Relaxed surfaces of BaPd2P2 (P4/mmm)

Miller indices refer to the conventional cell with roughly a = 4.3 Å, c = 5.6 Å. A slab's termination, or an adsorbate's site, needn't be the most stable one. Unless it was free, the lattice is the bulk crystal's, which may come from another functional.

A (001) slab with O added as an adsorbate (Ba4OP8Pd8), relaxed in RPBE with the first 13 atoms held:
21
Lattice="6.1509 0 0 0 6.1509 0 0 0 27.363" pbc="T T F"
Ba 0 0 7.188
P 3.075 0 8.325
P 0 3.075 8.325
Pd 1.57 1.57 9.591
Pd 4.581 1.57 9.591
Pd 1.57 4.581 9.591
Pd 4.581 4.581 9.591
P 3.075 0 10.72
P 0 3.075 10.72
Ba 0 0 12.357
Ba 3.075 3.075 12.506
P 3.075 0 14.143
P 0 3.075 14.143
Pd 1.483 1.569 15.41
Pd 1.483 4.582 15.41
Pd 4.651 1.57 15.459
Pd 4.651 4.581 15.459
P 3.071 0 16.55
P 6.141 3.075 16.641
Ba 2.959 3.075 17.987
O 0.176 3.075 18.221

A (001) slab with O added as an adsorbate (Ba4OP8Pd8), relaxed in RPBE with the first 13 atoms held:
21
Lattice="6.1509 0 0 0 6.1509 0 0 0 27.363" pbc="T T F"
Ba 0 0 7.188
P 3.075 0 8.325
P 0 3.075 8.325
Pd 1.57 1.57 9.591
Pd 4.581 1.57 9.591
Pd 1.57 4.581 9.591
Pd 4.581 4.581 9.591
P 3.075 0 10.72
P 0 3.075 10.72
Ba 0 0 12.357
Ba 3.075 3.075 12.506
P 3.075 0 14.143
P 0 3.075 14.143
Pd 1.492 1.572 15.434
Pd 4.659 1.572 15.434
Pd 1.492 4.579 15.434
Pd 4.659 4.579 15.434
P 3.075 0 16.55
P 0 3.075 16.643
Ba 3.075 3.075 17.976
O 0 3.075 18.229
